Relaxed crystal structures

TiN (Fm-3m), relaxed in MS2:
{"group": "Fm-3m", "cell": {"a": 4.224}, "sites": [["Ti", "4a", 0, 0, 0], ["N", "4b", 0.5, 0.5, 0.5]]}
